Relaxed surfaces of BaNa2W2O8 (R-3)

Miller indices refer to the conventional cell with roughly a = 5.6 Å, c = 21.9 Å. A slab's termination, or an adsorbate's site, needn't be the most stable one. Unless it was free, the lattice is the bulk crystal's, which may come from another functional.

A (01-15) slab (4 Ba, 8 Na, 32 O and 8 W atoms), relaxed in r2SCAN with the first 20 atoms held:
52
Lattice="5.6404 0 0 2.8202 10.8482 0 0 0 28.4082" pbc="T T F"
O 6.203 7.278 12.139
Na 5.64 9.636 12.317
W 5.64 1.016 12.384
Ba 2.82 3.368 12.59
W 5.64 5.719 12.796
Na 2.82 7.947 12.863
O 7.898 10.305 13.041
O 3.969 5.837 13.407
O 5.64 2.187 13.713
O 6.749 5.106 14.051
O 4.532 8.812 14.357
O 2.82 0.883 14.695
O 7.311 8.08 15.001
O 3.383 3.612 15.367
Na 2.82 5.971 15.546
W 5.64 8.199 15.612
Ba 2.82 10.55 15.818
W 2.82 2.053 16.024
Na 5.64 4.281 16.091
O 5.078 6.64 16.27
O 1.569 5.385 8.134
O 3.45 8.302 8.215
O 4.402 4.576 8.439
O 0.629 0.287 8.953
W 2.795 4.676 9.185
Na 5.675 2.725 9.308
Ba 5.527 6.999 9.355
W 2.941 9.495 9.414
O 6.798 9.435 9.692
Na 2.775 0.761 9.768
O 2.283 3.052 9.768
O 2.968 5.738 10.603
O 3.832 8.986 10.876
O 4.534 1.624 11.119
O 5.676 4.528 11.478
O 1.691 0.926 11.827
O 1.129 2.143 16.581
O 5.605 9.39 16.93
O 3.927 1.446 17.29
O 1.808 4.931 17.532
O 2.672 8.18 17.805
O 0.537 0.017 18.64
Na 5.685 2.308 18.64
O 4.483 4.482 18.716
W 2.699 4.423 18.994
Na 2.786 0.345 19.1
Ba 5.754 6.919 19.054
W 2.845 9.242 19.223
O 2.192 2.782 19.455
O 6.879 9.341 19.97
O 2.19 5.616 20.193
O 4.071 8.533 20.274

A (01-12) slab (3 Ba, 6 Na, 24 O and 6 W atoms), relaxed in r2SCAN:
39
Lattice="5.6404 0 0 0 7.8746 0 0 0 28.7245" pbc="T T F"
O 3.696 3.145 7.866
Na 0.07 4.065 8.418
O 3.514 0.337 8.539
W 3.067 1.984 9.022
O 1.276 2.155 9.241
O 1.571 5.591 9.348
O 4.451 5.216 10.112
Ba 0.023 7.76 10.074
O 3.941 2.198 10.571
W 2.778 5.547 10.652
O 2.777 7.136 11.44
Na 5.606 3.569 11.561
O 2.235 4.397 11.902
O 0.573 1.369 12.38
Na 2.829 2.253 12.706
O 5.632 6.485 12.861
W 0 0.215 13.614
O 4.535 3.684 13.715
O 3.965 0.575 14.103
Ba 2.82 5.855 14.362
O 1.675 3.26 14.622
O 1.105 0.151 15.01
W 0 3.62 15.11
O 0.008 5.224 15.863
Na 2.812 1.582 16.019
O 5.067 2.466 16.344
O 3.406 7.313 16.822
Na 0.034 0.266 17.163
O 2.864 4.573 17.284
W 2.863 6.162 18.073
O 1.699 1.637 18.154
O 1.189 6.494 18.612
Ba 5.618 3.949 18.65
O 4.07 6.118 19.377
O 4.364 1.68 19.484
W 2.574 1.85 19.703
O 2.126 3.498 20.186
Na 5.57 7.644 20.306
O 1.944 0.69 20.859

A (2 -1 -1 12) slab (7 Ba, 14 Na, 56 O and 14 W atoms), relaxed in r2SCAN with the first 39 atoms held:
91
Lattice="9.7694 0 0 3.2565 13.3663 0 0 0 28.0071" pbc="T T F"
Na 8.141 8.339 12.192
O 5.2 10.278 12.257
O 11.059 10.312 12.279
O 1.628 1.499 12.438
O 1.605 5.525 12.41
W 9.769 11.535 12.42
O 4.885 1.432 12.543
Ba 8.141 1.466 12.491
W 9.769 4.762 12.561
O 8.165 10.772 12.571
O 4.57 6.02 12.725
O 8.48 5.986 12.703
Na 11.398 7.959 12.789
Na 3.256 10.719 13.705
O 6.174 12.692 13.792
O 10.084 12.658 13.77
W 1.628 0.549 13.933
O 6.489 7.906 13.923
Ba 3.256 3.846 14.004
O 6.513 3.879 13.951
O 9.769 3.812 14.056
W 4.885 7.143 14.074
O 3.28 13.153 14.084
O 3.595 8.366 14.215
O 9.454 8.4 14.237
Na 6.513 10.339 14.302
Na 8.141 13.099 15.218
O 1.943 1.671 15.282
O 7.803 1.706 15.304
W 6.513 2.929 15.446
O 11.374 10.286 15.436
Ba 8.141 6.226 15.516
O 1.628 6.259 15.464
O 4.908 2.166 15.597
O 4.885 6.193 15.569
W 9.769 9.523 15.587
O 8.48 10.746 15.728
O 4.57 10.781 15.75
Na 11.398 12.719 15.815
O 10.114 7.927 8.075
O 12.284 12.063 8.42
Na 8.121 3.586 9.322
O 8.277 5.882 9.342
O 1.531 0.409 9.384
O 1.386 5.541 9.373
W 9.847 6.74 9.365
Ba 11.225 9.967 9.46
O 5.559 10.409 9.53
O 8.616 1.413 9.58
W 12.847 13.294 9.575
O 4.372 1.352 9.756
Na 1.642 2.712 10.202
O 3.43 8.585 10.551
O 6.438 3.228 10.807
Na 3.156 5.958 10.779
O 10.005 7.791 10.822
W 5.092 9.267 10.792
O 6.274 7.949 10.89
O 9.671 12.4 10.878
Ba 6.563 12.519 10.926
W 4.853 2.426 11.06
O 9.458 3.61 11.238
O 3.568 3.661 11.236
O 12.687 12.615 11.21
Na 6.662 5.677 11.268
Na 9.62 2.014 16.739
O 2.945 4.031 16.771
O 6.824 4.082 16.769
O 6.852 8.443 16.797
W 1.66 5.266 16.947
Ba 3.207 8.539 17.081
O 9.868 8.658 17.129
O 3.496 13.109 17.117
Na 3.357 1.733 17.229
O 9.844 4.464 17.2
W 4.677 11.791 17.215
O 9.534 13.267 17.185
O 6.339 12.473 17.456
Na 4.871 4.98 17.805
O 2.141 6.339 18.251
O 7.666 6.279 18.427
W 6.692 7.764 18.432
O 4.211 10.649 18.477
Ba 8.314 11.091 18.547
W 6.436 0.952 18.642
O 5.127 2.151 18.634
O 4.982 7.283 18.623
O 8.005 1.809 18.666
Na 8.161 4.106 18.685
O 7.255 8.995 19.587
O 9.425 13.131 19.932

A (0001) slab (2 Ba, 4 Na, 16 O and 4 W atoms), relaxed in r2SCAN:
26
Lattice="5.6404 0 0 -2.8202 4.8847 0 0 0 29.432" pbc="T T F"
Na 0 0 8.636
O 2.246 0.035 8.963
O 4.487 1.928 8.963
O 1.727 2.922 8.963
W 2.82 1.628 9.501
O 0 0 11.059
Ba 0 3.256 11.126
O 2.82 1.628 11.279
W 0 0 12.84
O 0.538 1.604 13.389
O -1.7 3.616 13.389
O 1.162 4.549 13.389
Na 2.82 1.628 14.329
Na 0 3.256 15.103
O 1.659 0.336 16.043
O 4.52 1.268 16.043
O 2.282 3.28 16.043
W 0 0 16.592
O 0 3.256 18.153
Ba 2.82 1.628 18.306
O 0 0 18.373
W 0 3.256 19.931
O 1.093 1.963 20.469
O -1.667 2.957 20.469
O 0.574 4.85 20.469
Na 0 0 20.796
